Relaxed structures from a DFT study of Na on In's site in free-standing monolayer InSe

They can include metastable forms and reference structures, such as a clean host or a free molecule. Learned potentials proposed many of the starting structures, and made any amorphous part.

A slab (In71NaSe72), relaxed in HSE06:
144
Lattice="24.2335 0 0 -12.1167 20.9868 0 0 0 21" pbc="T T F"
Se 8.077 2.335 7.319
Se 12.12 2.333 7.303
Se 16.163 2.335 7.319
Se 6.061 5.828 7.319
Se 10.101 5.831 7.298
Se 14.139 5.831 7.298
Se 18.179 5.827 7.319
Se -4.032 9.332 7.304
Se 0.003 9.314 7.334
Se 4.039 9.332 7.304
Se 8.081 9.329 7.303
Se 12.12 9.329 7.299
Se 16.159 9.329 7.303
Se -6.051 12.829 7.304
Se -2.017 12.827 7.318
Se 2.024 12.827 7.317
Se 6.058 12.829 7.304
Se 10.104 12.829 7.32
Se 14.136 12.829 7.319
Se -4.05 16.333 7.334
Se 0.003 16.326 7.318
Se 4.057 16.333 7.334
Se -2.016 19.818 7.304
Se 2.022 19.818 7.304
Se 4.037 2.331 7.385
Se 20.204 2.331 7.383
Se 0.004 2.503 7.377
Se -2.016 5.816 7.376
Se 2.023 5.817 7.376
Se -8.089 16.333 7.378
Se 8.096 16.333 7.378
Se 12.121 16.331 7.385
Se -9.95 19.739 7.378
Se 9.955 19.738 7.377
Se -6.069 19.831 7.377
Se 6.076 19.831 7.378
In 0.003 0.003 7.685
In 8.106 0.006 8.582
In 12.12 0 8.557
In 16.134 0.006 8.582
In 6.087 3.514 8.601
In 10.105 3.504 8.56
In 14.134 3.504 8.56
In 18.154 3.514 8.601
In -4.052 7.017 8.581
In 0.004 7.001 8.628
In 4.059 7.017 8.582
In 8.087 6.999 8.56
In 12.12 6.997 8.552
In 16.152 6.999 8.56
In -6.054 10.496 8.557
In -2.018 10.495 8.573
In 2.024 10.495 8.573
In 6.061 10.496 8.557
In 10.102 10.488 8.56
In 14.138 10.488 8.56
In -8.066 13.969 8.582
In -4.037 13.992 8.574
In 0.003 13.993 8.57
In 4.044 13.992 8.574
In 8.073 13.969 8.583
In 12.12 13.964 8.602
In -6.052 17.489 8.629
In -2.016 17.492 8.574
In 2.023 17.493 8.574
In 6.059 17.489 8.629
In 4.125 0.059 8.732
In 20.116 0.06 8.731
In 2.115 3.544 8.731
In 22.126 3.544 8.731
In 10.11 17.39 8.732
In 14.131 17.39 8.733
In 8.119 0.003 11.378
In 12.12 0.001 11.356
In 16.121 0.003 11.378
In 6.069 3.504 11.403
In 10.106 3.505 11.359
In 14.134 3.505 11.359
In 18.171 3.504 11.403
In -4.056 7.03 11.377
In 0.003 7.008 11.427
In 4.062 7.03 11.378
In 8.089 6.999 11.359
In 12.12 6.997 11.351
In 16.15 6.998 11.359
In -6.055 10.495 11.356
In -2.02 10.5 11.373
In 2.026 10.5 11.373
In 6.061 10.495 11.356
In 10.103 10.487 11.359
In 14.136 10.487 11.359
In -8.057 13.958 11.377
In -4.033 13.988 11.374
In 0.003 13.993 11.368
In 4.04 13.988 11.374
In 8.063 13.959 11.378
In 12.12 13.984 11.404
In -6.046 17.485 11.428
In -2.011 17.491 11.374
In 2.017 17.492 11.374
In 6.053 17.486 11.428
In -1.997 3.515 11.528
In 2.005 3.516 11.528
In -10.071 17.5 11.53
In 10.079 17.5 11.529
In -8.071 20.965 11.529
In 8.079 20.966 11.528
Se 8.104 2.339 12.629
Se 12.12 2.334 12.609
Se 16.136 2.339 12.628
Se 6.078 5.849 12.628
Se 10.107 5.835 12.613
Se 14.132 5.835 12.613
Se 18.162 5.848 12.628
Se 8.082 9.328 12.609
Se 12.12 9.321 12.613
Se 16.158 9.328 12.609
Se -4.047 9.355 12.63
Se 0.003 9.36 12.638
Se 4.053 9.355 12.63
Se -6.039 12.804 12.631
Se -2.012 12.829 12.624
Se 2.019 12.83 12.624
Se 6.045 12.804 12.631
Se 10.094 12.804 12.629
Se 14.146 12.803 12.629
Se -4.01 16.31 12.639
Se 0.003 16.321 12.624
Se 4.016 16.31 12.639
Se -1.988 19.82 12.63
Se 1.995 19.82 12.63
Se 4.077 2.354 12.7
Se 20.163 2.354 12.7
Se -2.061 5.914 12.662
Se 2.067 5.914 12.663
Se -8.026 16.244 12.662
Se 8.033 16.246 12.663
Se 12.12 16.284 12.701
Se -5.962 19.82 12.663
Se 5.97 19.821 12.662
Se 0.003 2.618 12.839
Se -9.846 19.68 12.844
Se 9.86 19.684 12.838
Na 0.007 0.004 13.702

A slab (In71NaSe72, charge +1, net moment 1 μB), relaxed in HSE06:
144
Lattice="24.2335 0 0 -12.1167 20.9868 0 0 0 21" pbc="T T F"
Se -8.021 16.244 7.638
Se 12.078 16.257 7.615
Se -9.899 19.646 7.581
Se 9.864 19.678 7.579
Se 14.144 5.822 7.747
Se 8.061 9.303 7.735
Se 12.115 9.304 7.716
Se 16.17 9.302 7.73
Se -6.024 12.78 7.713
Se 6.029 12.79 7.713
Se 10.074 12.784 7.683
Se 14.146 12.785 7.686
Se -4.009 16.3 7.716
Se 0.004 16.31 7.744
Se 4.032 16.313 7.733
Se 8.039 16.282 7.699
Se -2.007 19.816 7.733
Se 2.022 19.818 7.74
Se 8.075 2.343 7.764
Se 12.12 2.331 7.753
Se 16.166 2.336 7.766
Se 6.033 5.825 7.804
Se 10.089 5.825 7.753
Se 18.197 5.821 7.801
Se -4.013 9.291 7.774
Se 0.001 9.258 7.847
Se 4.015 9.291 7.785
Se -2 12.789 7.753
Se 2.012 12.795 7.756
Se 6.06 19.832 7.759
Se 20.232 2.37 7.861
Se -1.986 5.753 7.913
Se 1.981 5.761 7.906
Se -6.04 19.813 7.866
In 12.092 20.777 7.899
Se 3.988 2.394 7.955
In 12.104 13.924 8.924
In 16.176 13.921 8.944
In 14.137 17.253 8.901
In 4.045 0.011 9
In 8.161 0.027 9.028
In 16.143 0 9.014
Se -0.013 2.06 8.956
In 10.119 3.507 9.016
In 14.139 3.501 9.013
In 8.084 6.999 9.021
In 12.123 6.989 8.995
In 16.154 6.99 9.017
In -2.018 10.477 9.049
In 6.052 10.478 9
In 10.094 10.468 8.969
In 14.139 10.461 8.967
In 18.184 10.461 8.996
In 8.055 13.944 8.955
In -4.021 13.96 8.983
In 0.006 13.979 9.008
In 4.034 13.978 8.99
In 10.078 17.344 8.989
In -6.043 17.386 8.977
In -2.005 17.48 8.995
In 2.023 17.483 8.997
In 6.048 17.477 8.992
In 0.015 20.984 9.003
In 20.118 0.039 9.107
In 6.139 3.536 9.093
In 18.14 3.505 9.073
In -4.037 6.996 9.078
In 4.029 7 9.087
In 2.016 10.485 9.051
In -0.011 6.975 9.188
In 2.186 3.64 9.438
In 21.962 3.599 9.413
Na -0.212 0.491 11.59
In 12.108 13.986 11.726
In 16.154 13.971 11.746
In 14.15 17.407 11.692
In 8.175 0.04 11.818
In 12.137 0.002 11.805
In 16.147 0.005 11.813
In 10.126 3.516 11.818
In 14.141 3.506 11.813
In 8.098 7.018 11.822
In 12.126 7.003 11.796
In 16.148 7.003 11.817
In -2.033 10.521 11.847
In 2.03 10.528 11.849
In 6.077 10.522 11.798
In 10.107 10.496 11.769
In 14.133 10.487 11.766
In 18.159 10.508 11.795
In -4.035 13.987 11.785
In 0.005 14.001 11.807
In 4.047 14 11.79
In 8.079 13.991 11.753
In -6.046 17.416 11.769
In -2.007 17.491 11.795
In 2.026 17.493 11.796
In 6.059 17.489 11.792
In 10.084 17.555 11.789
In 6.122 3.547 11.889
In 18.171 3.499 11.879
In -4.063 7.053 11.882
In 4.053 7.055 11.891
In 8.098 20.956 11.922
In 4.079 0.02 11.974
In -0.006 7.046 11.997
In -2.043 3.622 12.218
In 1.964 3.639 12.228
Se -10.222 19.861 12.517
Se 12.119 9.339 13.035
Se 16.142 9.345 13.05
Se -6.072 12.847 13.03
Se 6.075 12.848 13.041
Se 10.107 12.835 13.002
Se 14.126 12.833 12.992
Se -8.088 16.307 13.005
Se -4.03 16.32 13.046
Se 4.042 16.326 13.044
Se 8.088 16.307 13.002
Se 12.127 16.321 12.962
Se -5.986 19.785 12.976
Se 10.127 19.816 12.99
Se 4.118 2.343 13.15
Se 8.126 2.339 13.109
Se 12.126 2.33 13.063
Se 16.13 2.326 13.085
Se 10.113 5.843 13.066
Se 14.129 5.836 13.066
Se 18.152 5.849 13.1
Se 6.088 5.871 13.119
Se -4.074 9.397 13.101
Se -0.001 9.422 13.136
Se 4.074 9.398 13.099
Se 8.096 9.353 13.052
Se -2.024 12.863 13.071
Se 2.03 12.866 13.074
Se 0.003 16.335 13.053
Se -1.987 19.81 13.077
Se 2.017 19.816 13.062
Se 6.017 19.802 13.066
Se 20.115 2.303 13.204
Se -2.083 6.024 13.283
Se 2.076 6.029 13.299
Se -0.024 2.567 13.421

A slab (In71NaSe72, charge -1, net moment 1 μB), relaxed in HSE06:
144
Lattice="24.2335 0 0 -12.1167 20.9868 0 0 0 21" pbc="T T F"
Se 8.066 2.333 7.731
Se 12.116 2.333 7.714
Se 16.167 2.333 7.73
Se 6.053 5.82 7.73
Se 10.096 5.829 7.709
Se 14.137 5.829 7.709
Se 18.18 5.82 7.73
Se -4.036 9.328 7.715
Se 0 9.316 7.74
Se 4.036 9.328 7.715
Se 8.078 9.327 7.713
Se 12.117 9.329 7.709
Se 16.155 9.327 7.714
Se -6.057 12.828 7.715
Se -2.021 12.825 7.725
Se 2.02 12.825 7.724
Se 6.057 12.828 7.714
Se 10.104 12.835 7.729
Se 14.13 12.835 7.73
Se -4.05 16.329 7.741
Se 0 16.325 7.724
Se 4.049 16.329 7.74
Se -2.021 19.819 7.715
Se 2.02 19.819 7.715
Se 4.014 2.318 7.818
Se 20.22 2.318 7.817
Se 0 2.398 7.797
Se -2.018 5.817 7.779
Se 2.017 5.817 7.78
Se -8.088 16.332 7.78
Se 8.088 16.332 7.779
Se 12.117 16.353 7.817
Se -10.04 19.788 7.796
Se -6.071 19.826 7.78
Se 6.071 19.826 7.779
Se 10.04 19.788 7.796
In 0 0 8.917
In 8.086 0.001 8.99
In 12.117 -0.002 8.965
In 16.147 0.001 8.989
In 6.054 3.496 9.012
In 10.093 3.497 8.968
In 14.14 3.497 8.968
In 18.179 3.496 9.011
In -4.044 7.003 8.99
In 0 6.992 9.029
In 4.044 7.003 8.99
In 8.075 6.993 8.968
In 12.117 6.996 8.96
In 16.158 6.993 8.967
In -6.057 10.495 8.965
In -2.021 10.491 8.98
In 2.021 10.491 8.979
In 6.056 10.495 8.964
In 10.098 10.498 8.967
In 14.135 10.498 8.967
In -8.075 13.984 8.99
In -4.042 13.991 8.98
In 0 13.992 8.976
In 4.042 13.992 8.979
In 8.074 13.984 8.989
In 12.117 13.997 9.01
In -6.062 17.491 9.029
In -2.021 17.492 8.98
In 2.021 17.492 8.979
In 6.061 17.491 9.028
In 4.054 -0.002 9.113
In 20.179 -0.002 9.112
In -2.025 3.513 9.112
In 2.025 3.512 9.112
In -10.088 17.477 9.112
In 10.088 17.477 9.111
In 8.106 -0.001 11.785
In 12.117 -0.001 11.763
In 16.128 -0.001 11.784
In 6.046 3.491 11.809
In 10.095 3.499 11.766
In 14.138 3.499 11.766
In 18.187 3.491 11.808
In -4.052 7.021 11.784
In 0 7.005 11.83
In 4.051 7.021 11.785
In 8.078 6.993 11.766
In 12.117 6.996 11.758
In 16.156 6.993 11.766
In -6.057 10.494 11.763
In -2.023 10.497 11.779
In 2.022 10.497 11.779
In 6.057 10.494 11.762
In 10.099 10.495 11.765
In 14.134 10.495 11.766
In -8.063 13.968 11.784
In -4.038 13.987 11.779
In 0 13.992 11.773
In 4.038 13.987 11.778
In 8.063 13.968 11.783
In 12.117 14.005 11.808
In -6.051 17.485 11.831
In -2.015 17.49 11.78
In 2.015 17.491 11.779
In 6.051 17.485 11.829
In -1.968 3.517 11.916
In 1.968 3.517 11.916
In -10.056 17.524 11.916
In 10.056 17.524 11.915
In -8.088 20.933 11.916
In 8.087 20.934 11.915
Na 0 0 12.429
Se 8.095 2.336 13.036
Se 12.117 2.334 13.014
Se 16.138 2.336 13.035
Se 6.07 5.843 13.036
Se 10.103 5.833 13.016
Se 14.131 5.833 13.016
Se 18.163 5.843 13.036
Se 8.079 9.327 13.013
Se 12.117 9.321 13.016
Se 16.154 9.327 13.013
Se -4.05 9.353 13.035
Se 0 9.361 13.044
Se 4.05 9.353 13.035
Se -6.043 12.804 13.036
Se -2.015 12.828 13.029
Se 2.015 12.828 13.029
Se 6.042 12.804 13.035
Se 10.092 12.808 13.035
Se 14.141 12.808 13.035
Se -4.01 16.307 13.044
Se 0 16.319 13.029
Se 4.01 16.307 13.043
Se -1.992 19.818 13.036
Se 1.992 19.818 13.035
Se 4.054 2.341 13.083
Se 20.178 2.341 13.083
Se -2.059 5.914 13.074
Se 2.059 5.914 13.074
Se -8.025 16.247 13.074
Se 8.024 16.247 13.073
Se 12.117 16.305 13.082
Se -5.966 19.813 13.074
Se 5.965 19.813 13.073
Se 0 2.608 13.291
Se -9.858 19.683 13.291
Se 9.858 19.683 13.29

A slab (In71NaSe72, charge -1, net moment 1 μB), relaxed in HSE06:
144
Lattice="24.2335 0 0 -12.1167 20.9868 0 0 0 21" pbc="T T F"
In 0 0 7.482
Se 4.048 2.337 8.19
Se 8.084 2.333 8.177
Se 12.117 2.332 8.173
Se 16.15 2.333 8.177
Se 20.186 2.337 8.19
Se 0 2.56 8.17
Se -2.037 5.848 8.196
Se 2.037 5.848 8.196
Se 6.062 5.834 8.177
Se 10.099 5.831 8.17
Se 14.134 5.831 8.17
Se 18.171 5.834 8.177
Se -4.041 9.339 8.166
Se 0 9.326 8.183
Se 4.042 9.339 8.166
Se 8.078 9.327 8.173
Se 12.117 9.325 8.17
Se 16.155 9.327 8.173
Se -6.05 12.817 8.166
Se -2.018 12.826 8.175
Se 2.018 12.826 8.175
Se 6.05 12.817 8.166
Se 10.095 12.82 8.177
Se 14.138 12.82 8.177
Se -8.071 16.299 8.196
Se -4.04 16.324 8.183
Se 0 16.322 8.175
Se 4.04 16.324 8.183
Se 8.071 16.299 8.196
Se 12.117 16.313 8.19
Se -9.9 19.707 8.169
Se 9.9 19.707 8.17
Se -6.034 19.827 8.196
Se -2.008 19.818 8.166
Se 2.008 19.818 8.166
Se 6.034 19.827 8.196
In 6.067 3.503 9.439
In 10.099 3.499 9.428
In 14.135 3.499 9.427
In 18.167 3.503 9.439
In -4.047 7.015 9.435
In 0 6.989 9.445
In 4.047 7.014 9.435
In 8.08 6.996 9.428
In 12.117 6.996 9.426
In 16.154 6.996 9.428
In -6.056 10.495 9.427
In -2.021 10.493 9.429
In 2.021 10.493 9.429
In 6.056 10.495 9.427
In 10.098 10.491 9.428
In 14.136 10.491 9.428
In -8.066 13.975 9.435
In -4.04 13.99 9.429
In 0 13.991 9.429
In 4.04 13.99 9.429
In 8.066 13.975 9.435
In 12.117 13.981 9.439
In -6.065 17.493 9.445
In -2.019 17.491 9.429
In 2.019 17.491 9.429
In 6.065 17.493 9.445
In -4.018 20.985 9.435
In 0 20.985 9.427
In 4.018 20.985 9.435
In 4.091 0.034 9.507
In 20.143 0.034 9.506
In 2.075 3.526 9.507
In 22.159 3.526 9.507
In 10.101 17.427 9.506
In 14.133 17.427 9.506
Na 0 0 12.112
In 8.097 -0.002 12.231
In 12.117 -0.002 12.225
In 6.045 3.49 12.238
In 10.096 3.499 12.225
In 14.138 3.499 12.225
In 18.189 3.49 12.238
In -4.047 7.013 12.231
In 0 6.998 12.247
In 4.047 7.013 12.231
In 8.078 6.994 12.225
In 12.117 6.996 12.224
In 16.155 6.994 12.225
In -6.057 10.494 12.225
In -2.023 10.495 12.228
In 2.023 10.495 12.228
In 6.057 10.494 12.225
In 10.099 10.494 12.225
In 14.135 10.494 12.225
In -8.066 13.976 12.231
In -4.039 13.988 12.228
In 0 13.991 12.227
In 4.039 13.988 12.228
In 8.066 13.976 12.231
In 12.117 14.007 12.238
In -6.056 17.488 12.246
In -2.017 17.491 12.228
In 2.017 17.491 12.228
In 6.056 17.488 12.246
In 4.02 20.985 12.231
In -1.98 3.506 12.309
In 1.98 3.506 12.309
In -10.07 17.519 12.309
In 10.07 17.519 12.309
In -8.09 20.949 12.309
In 8.09 20.949 12.309
Se 4.052 2.34 13.505
Se 8.086 2.335 13.48
Se 12.117 2.333 13.476
Se 16.147 2.335 13.48
Se 20.181 2.34 13.504
Se 0 2.414 13.518
Se 6.066 5.835 13.48
Se 10.101 5.832 13.479
Se 14.133 5.832 13.479
Se 18.168 5.835 13.48
Se -2.043 5.886 13.499
Se 2.043 5.886 13.499
Se -4.045 9.344 13.488
Se 0 9.345 13.482
Se 4.045 9.344 13.489
Se 8.079 9.327 13.476
Se 12.117 9.324 13.479
Se 16.155 9.327 13.476
Se -6.047 12.812 13.488
Se -2.017 12.827 13.48
Se 2.017 12.827 13.48
Se 6.047 12.812 13.488
Se 10.096 12.816 13.48
Se 14.137 12.816 13.48
Se -8.041 16.275 13.499
Se -4.023 16.314 13.482
Se 0 16.32 13.48
Se 4.023 16.314 13.482
Se 8.041 16.275 13.499
Se 12.117 16.308 13.504
Se -10.026 19.78 13.518
Se -5.998 19.813 13.499
Se -2.002 19.818 13.488
Se 2.002 19.818 13.488
Se 5.999 19.813 13.499
Se 10.026 19.78 13.517

A slab (In71NaSe72, charge -1, net moment 1 μB), relaxed in HSE06:
144
Lattice="24.2335 0 0 -12.1167 20.9868 0 0 0 21" pbc="T T F"
Se 8.067 2.333 7.732
Se 12.117 2.333 7.717
Se 16.166 2.333 7.732
Se 6.054 5.82 7.732
Se 10.096 5.829 7.714
Se 14.137 5.829 7.714
Se 18.179 5.82 7.732
Se -4.037 9.328 7.716
Se 0 9.316 7.741
Se 4.037 9.328 7.716
Se 8.079 9.327 7.717
Se 12.117 9.328 7.714
Se 16.154 9.326 7.717
Se -6.057 12.826 7.716
Se -2.02 12.824 7.725
Se 2.021 12.824 7.725
Se 6.057 12.827 7.716
Se 10.104 12.833 7.732
Se 14.13 12.833 7.732
Se -4.049 16.328 7.74
Se 0 16.324 7.725
Se 4.049 16.328 7.741
Se -2.02 19.819 7.716
Se 2.02 19.819 7.716
Se 4.015 2.318 7.815
Se 20.219 2.318 7.815
Se 0 2.4 7.792
Se -2.018 5.817 7.778
Se 2.018 5.817 7.778
Se -8.088 16.33 7.778
Se 8.088 16.33 7.778
Se 12.117 16.351 7.815
Se -10.038 19.786 7.791
Se -6.069 19.825 7.777
Se 6.069 19.825 7.778
Se 10.038 19.786 7.792
In 0 0 8.906
In 8.086 0.001 8.99
In 16.147 0.001 8.991
In 6.054 3.495 9.012
In 10.093 3.497 8.971
In 14.14 3.497 8.972
In 18.18 3.495 9.012
In -4.044 7.002 8.99
In 0 6.992 9.028
In 4.044 7.002 8.99
In 8.075 6.992 8.971
In 12.117 6.995 8.965
In 16.158 6.992 8.972
In -6.056 10.494 8.967
In -2.021 10.49 8.98
In 2.021 10.49 8.98
In 6.056 10.494 8.967
In 10.098 10.497 8.972
In 14.135 10.497 8.972
In -8.074 13.983 8.99
In -4.042 13.991 8.98
In 0 13.991 8.976
In 4.042 13.991 8.981
In 8.075 13.983 8.99
In 12.117 13.996 9.012
In -6.062 17.491 9.027
In -2.021 17.492 8.98
In 2.021 17.492 8.981
In 6.062 17.491 9.028
In 0 20.984 8.967
In -2.026 3.512 9.11
In 2.026 3.512 9.109
In -10.087 17.476 9.109
In 10.088 17.476 9.11
In -8.062 20.984 9.109
In 8.062 20.985 9.109
In 8.106 -0.002 11.785
In 12.117 -0.002 11.765
In 16.128 -0.002 11.785
In 6.046 3.49 11.809
In 10.095 3.499 11.77
In 14.139 3.499 11.77
In 18.187 3.491 11.809
In -4.052 7.02 11.785
In 0 7.004 11.829
In 4.052 7.02 11.785
In 8.078 6.993 11.77
In 12.117 6.995 11.763
In 16.156 6.993 11.77
In -6.057 10.494 11.765
In -2.023 10.496 11.78
In 2.023 10.496 11.78
In 6.057 10.494 11.765
In 10.1 10.495 11.77
In 14.134 10.494 11.77
In -8.063 13.967 11.785
In -4.038 13.987 11.78
In 0 13.991 11.774
In 4.038 13.987 11.78
In 8.063 13.968 11.785
In 12.117 14.005 11.809
In -6.051 17.484 11.828
In -2.015 17.49 11.78
In 2.015 17.49 11.78
In 6.051 17.484 11.829
In -1.969 3.516 11.914
In 1.968 3.516 11.913
In -10.055 17.523 11.913
In 10.055 17.523 11.914
In -8.087 20.933 11.913
In 8.087 20.933 11.913
Na 0.002 -0.001 12.41
Se 8.095 2.335 13.037
Se 12.117 2.333 13.017
Se 16.139 2.335 13.038
Se 6.07 5.842 13.037
Se 10.102 5.832 13.021
Se 14.131 5.832 13.021
Se 18.164 5.842 13.038
Se 8.079 9.326 13.017
Se 12.117 9.321 13.021
Se 16.154 9.327 13.017
Se -4.05 9.352 13.037
Se 0 9.36 13.044
Se 4.05 9.352 13.037
Se -6.042 12.804 13.037
Se -2.015 12.827 13.03
Se 2.015 12.827 13.03
Se 6.042 12.803 13.037
Se 10.092 12.809 13.038
Se 14.142 12.809 13.037
Se -4.011 16.307 13.043
Se 0 16.318 13.03
Se 4.011 16.307 13.044
Se -1.993 19.817 13.037
Se 1.993 19.817 13.037
Se 4.054 2.34 13.081
Se 20.179 2.34 13.082
Se -2.058 5.913 13.073
Se 2.058 5.913 13.073
Se -8.025 16.247 13.073
Se 8.025 16.247 13.074
Se 12.117 16.305 13.081
Se -5.966 19.812 13.073
Se 5.967 19.812 13.073
Se 0 2.604 13.285
Se -9.86 19.684 13.286
Se 9.862 19.685 13.285

A slab (In71NaSe72, charge -2), relaxed in HSE06:
144
Lattice="24.2335 0 0 -12.1167 20.9868 0 0 0 21" pbc="T T F"
Se 0 2.314 7.71
Se 8.064 2.334 7.689
Se 12.117 2.334 7.679
Se 16.17 2.334 7.689
Se -2.017 5.809 7.737
Se 2.018 5.81 7.737
Se 6.054 5.816 7.689
Se 10.096 5.829 7.676
Se 14.138 5.828 7.676
Se 18.18 5.815 7.689
Se -4.037 9.325 7.674
Se 0 9.318 7.693
Se 4.037 9.325 7.674
Se 8.08 9.326 7.679
Se 12.117 9.329 7.676
Se 16.154 9.326 7.679
Se -6.059 12.827 7.674
Se -2.021 12.824 7.683
Se 2.021 12.824 7.683
Se 6.059 12.827 7.674
Se 10.107 12.836 7.689
Se 14.126 12.836 7.689
Se -8.094 16.334 7.737
Se -4.047 16.327 7.693
Se 0 16.324 7.684
Se 4.047 16.327 7.693
Se 8.094 16.334 7.737
Se -10.112 19.829 7.709
Se -6.076 19.829 7.737
Se -2.022 19.82 7.674
Se 2.022 19.82 7.674
Se 6.077 19.829 7.737
Se 10.113 19.83 7.712
Se 4.005 2.312 7.783
Se 20.229 2.312 7.784
Se 12.117 16.362 7.784
In 8.071 -0.002 8.944
In 16.163 -0.002 8.945
In 10.086 3.492 8.93
In 14.148 3.492 8.93
In -4.034 6.989 8.945
In 4.034 6.989 8.945
In 8.067 6.988 8.93
In 12.117 6.995 8.925
In 16.167 6.988 8.93
In -6.053 10.496 8.924
In -2.02 10.486 8.935
In 2.02 10.486 8.935
In 6.053 10.496 8.924
In 10.098 10.506 8.93
In 14.135 10.506 8.93
In -8.081 13.998 8.945
In -4.045 13.994 8.935
In 0 13.991 8.932
In 4.045 13.994 8.935
In 8.08 13.998 8.945
In -2.026 17.492 8.935
In 2.025 17.492 8.935
In 0 20.98 8.924
In -1.941 3.456 9.028
In 1.941 3.456 9.027
In 6.032 3.482 8.968
In 18.203 3.481 8.969
In 0 6.982 8.976
In 12.117 14.022 8.969
In -6.07 17.495 8.975
In 6.07 17.495 8.975
In -10.094 17.578 9.027
In 10.094 17.577 9.028
In -8.153 20.94 9.027
In 8.153 20.939 9.028
In 0.002 0.001 9.371
In 10.088 3.495 11.728
In 14.146 3.495 11.728
In -4.045 7.012 11.738
In 4.045 7.012 11.738
In 8.071 6.989 11.728
In 12.117 6.995 11.722
In 16.163 6.989 11.728
In -6.054 10.495 11.721
In -2.021 10.492 11.735
In 2.021 10.492 11.735
In 6.054 10.495 11.721
In 10.1 10.503 11.728
In 14.134 10.503 11.728
In -8.066 13.977 11.738
In -4.041 13.99 11.735
In 0 13.991 11.73
In 4.041 13.99 11.735
In 8.066 13.977 11.737
In -2.02 17.491 11.735
In 2.02 17.491 11.735
In -4.021 20.983 11.737
In 0 20.982 11.721
In 4.021 20.983 11.738
In -1.932 3.482 11.841
In 1.934 3.483 11.84
In 6.031 3.482 11.763
In 18.203 3.481 11.764
In 0 6.994 11.776
In 12.117 14.023 11.764
In -6.06 17.49 11.776
In 6.059 17.489 11.776
In -10.067 17.571 11.84
In 10.066 17.571 11.841
In -8.133 20.919 11.84
In 8.134 20.918 11.842
Na 12.113 20.985 12.53
Se 4.038 2.331 13.018
Se 8.09 2.334 12.995
Se 12.117 2.332 12.972
Se 16.144 2.334 12.995
Se 20.197 2.33 13.019
Se 6.066 5.838 12.995
Se 10.101 5.832 12.977
Se 14.132 5.832 12.977
Se 18.168 5.838 12.995
Se -2.057 5.899 13.011
Se 2.057 5.899 13.012
Se -4.049 9.349 12.992
Se 4.049 9.349 12.992
Se 8.079 9.327 12.971
Se 12.117 9.322 12.977
Se 16.155 9.327 12.972
Se 0 9.355 12.998
Se -6.044 12.805 12.992
Se -2.016 12.827 12.983
Se 2.016 12.827 12.983
Se 6.044 12.805 12.992
Se 10.093 12.814 12.995
Se 14.14 12.814 12.995
Se -8.036 16.256 13.011
Se -4.015 16.308 12.998
Se 0 16.319 12.983
Se 4.014 16.308 12.998
Se 8.036 16.255 13.011
Se 12.117 16.325 13.019
Se -5.98 19.818 13.011
Se -1.996 19.818 12.992
Se 1.995 19.818 12.992
Se 5.979 19.818 13.011
Se 0.001 2.661 13.322
Se -9.812 19.656 13.322
Se 9.809 19.654 13.326
